Relaxed structures: BaTiO3/LaScO3 on BaSn0.5Ge0.5O3(001)

Each layer is strained to the substrate's lattice, and an alloy is one ordered cell. In a superlattice, the layers' middles were held while the interfaces relaxed.

A superlattice of the two layers (Ba11La13O72Sc13Ti11), relaxed in r2SCAN:
120
Lattice="5.692 0 0 0 5.692 0 0 0 48.3254" pbc="T T T"
O 4.297 1.356 0.031
O 4.349 4.286 0.023
O 0.113 5.679 1.932
Ba 2.852 0.032 1.98
O 2.754 2.818 2.045
Ba 5.676 2.878 1.983
O 4.313 1.355 3.931
O 4.238 4.215 3.934
Ti 0.021 0.12 3.972
O 1.397 1.362 3.997
Ti 2.829 2.976 3.952
O 1.436 4.223 3.998
Ba 2.853 0.023 5.974
O 2.856 2.827 5.979
Ba 5.686 2.868 5.974
O 5.68 5.677 5.959
Ti 0 0 7.946
O 1.422 1.424 7.944
O 4.268 1.422 7.947
Ti 2.846 2.846 7.946
O 1.424 4.27 7.944
O 4.27 4.268 7.947
O 0.002 0 9.932
Ba 2.846 0 9.932
Ba 0 2.846 9.932
O 2.844 2.846 9.932
Ti 0 0 11.918
O 1.422 1.424 11.92
O 4.268 1.422 11.917
Ti 2.846 2.846 11.918
O 1.424 4.27 11.92
O 4.27 4.268 11.917
Ba 2.846 0 13.905
O 5.69 0 13.905
Ba 0 2.846 13.905
O 2.848 2.846 13.905
Ti 0.121 0.001 15.895
O 1.354 1.395 15.896
O 4.207 1.455 15.918
Ti 2.963 2.851 15.906
O 4.207 4.242 15.912
O 1.357 4.3 15.886
Ba 2.878 0.009 17.873
Ba 0.044 2.854 17.887
O 2.761 2.859 17.873
O 5.69 5.676 17.9
O 4.223 1.453 19.786
Ti 0.089 0.024 19.893
Ti 2.975 2.872 19.889
O 4.168 4.284 19.863
O 1.397 1.361 19.978
O 1.393 4.33 20.008
O 5.379 0.017 21.783
O 2.97 2.69 21.782
La 2.916 0.14 21.855
Ba 0.039 2.9 21.886
O 1.824 4.62 23.525
O 1.2 1.664 23.778
Sc 2.832 2.833 23.93
Sc 0.079 5.659 23.924
O 4.029 1.131 24.141
O 4.557 3.995 24.28
O 0.525 0.088 25.949
La 5.679 2.616 25.931
O 2.345 3.05 25.942
La 2.917 5.488 25.876
O 4.028 1.169 27.505
O 4.542 4 27.561
Sc 2.869 2.857 27.971
Sc 0.001 5.683 27.968
O 1.178 1.683 28.363
O 1.68 4.521 28.409
La 2.79 0.223 29.997
O 3.404 2.673 30.002
La 0.066 3.07 29.989
O 5.14 5.533 30.003
O 1.17 1.681 31.608
O 1.676 4.527 31.608
Sc 0 0 32.033
Sc 2.846 2.846 32.033
O 4.016 1.165 32.458
O 4.522 4.011 32.458
O 0.551 0.165 34.07
La 5.635 2.623 34.07
O 2.295 3.011 34.07
La 2.903 5.469 34.07
O 4.016 1.165 35.681
O 4.522 4.011 35.681
Sc 0 0 36.106
Sc 2.846 2.846 36.106
O 1.17 1.681 36.531
O 1.676 4.527 36.531
La 2.789 0.223 38.143
O 3.397 2.681 38.143
La 0.057 3.069 38.143
O 5.141 5.527 38.143
O 1.17 1.678 39.756
O 1.673 4.525 39.753
Sc 2.846 2.845 40.174
Sc 5.689 5.69 40.176
O 4.017 1.166 40.611
O 4.518 4.012 40.613
O 0.543 0.159 42.214
La 5.632 2.614 42.224
O 2.296 3.009 42.207
La 2.9 5.46 42.219
O 3.982 1.122 43.865
O 4.551 3.972 43.885
Sc 2.817 2.828 44.236
Sc 0.019 5.679 44.243
O 1.111 1.723 44.636
O 1.722 4.567 44.645
O 3.295 2.707 46.242
La 2.825 0.146 46.31
La 5.681 2.989 46.311
O 5.259 5.601 46.284
O 1.337 1.427 47.942
O 1.421 4.368 47.937
Ti 5.622 0.035 48.267
Sc 2.852 2.885 48.26
